Relaxed structures: Fm-3m Pb(100) on P63/mmc Pt2B(0001)

3 cells of Pb(100) on 5 of Pt2B(0001), with [001] along [1-100]; the film is strained by +2.0% and −1.8% in the plane and −0.1% along its normal. The learned potential PET-MAD placed the film on the substrate, for up to three pairs of terminations. DFT then relaxed up to 6 Å on each side of the interface, with the rest of the substrate held and the rest of the film rigid, and the same atoms of each slab alone.

The interface (B15Pb15Pt30), relaxed in r2SCAN+rVV10:
60
Lattice="0 5.0633 0 -7.3082 -2.5316 0 0 0 40.32" pbc="T T F"
Pt -7.306 -0.848 7.447
Pt -4.383 -0.848 7.447
Pt -5.845 1.683 7.447
Pt -2.921 1.683 7.447
Pt -1.46 4.215 7.447
B -5.842 -1.689 8.789
B -7.303 0.843 8.789
B -4.38 0.843 8.789
B -1.457 0.843 8.789
B -2.918 3.375 8.789
Pt -7.305 -0.841 10.242
Pt -4.381 -0.841 10.242
Pt -5.843 1.691 10.242
Pt -2.92 1.691 10.242
Pt -1.458 4.222 10.242
Pt -5.846 -1.688 12.616
Pt -4.385 0.844 12.616
Pt -1.462 0.844 12.616
Pt -2.923 3.375 12.616
Pt 0 3.375 12.616
B -4.385 -0.844 14.002
B -5.846 1.688 14.002
B -2.923 1.688 14.002
B 0 1.688 14.002
B -1.462 4.219 14.002
Pt -5.846 -1.688 15.389
Pt -4.385 0.844 15.389
Pt -1.462 0.844 15.389
Pt -2.923 3.375 15.389
Pt 0 3.375 15.389
Pt -7.289 -0.83 17.788
Pt -4.358 -0.834 17.788
Pt -5.822 1.727 17.755
Pt -2.892 1.655 17.769
Pt -1.446 4.189 17.771
B -5.825 -1.661 19.128
B -1.426 0.811 19.122
B -7.271 0.857 19.119
B -4.38 0.856 19.119
B -2.915 3.341 19.121
Pt -5.826 1.715 20.509
Pt -2.892 1.658 20.533
Pt -1.446 4.189 20.537
Pt -7.284 -0.833 20.559
Pt -4.365 -0.829 20.556
Pb -5.82 0.315 22.906
Pb -0.995 0.494 22.943
Pb -3.327 3.032 22.932
Pb -3.408 0.448 25.567
Pb -5.834 2.976 25.559
Pb -0.95 2.979 25.556
Pb -5.832 0.447 27.903
Pb -0.96 0.447 27.903
Pb -3.396 2.979 27.903
Pb -3.396 0.445 30.454
Pb -5.832 2.977 30.454
Pb -0.959 2.977 30.454
Pb -5.83 0.444 32.802
Pb -0.958 0.444 32.802
Pb -3.394 2.976 32.802

The strained slab of Fm-3m Pb(100) alone (Pb15), relaxed in r2SCAN+rVV10:
15
Lattice="0 5.0633 0 -7.3082 -2.5316 0 0 0 23.04" pbc="T T F"
Pb -5.833 0.434 6.673
Pb -0.963 0.417 6.668
Pb -3.388 2.962 6.666
Pb -3.404 0.443 9.042
Pb -5.837 2.977 9.042
Pb -0.969 2.97 9.045
Pb -5.836 0.43 11.528
Pb -0.964 0.43 11.528
Pb -3.4 2.962 11.528
Pb -3.399 0.429 14.079
Pb -5.835 2.96 14.079
Pb -0.963 2.96 14.079
Pb -5.833 0.428 16.427
Pb -0.961 0.428 16.427
Pb -3.397 2.959 16.427
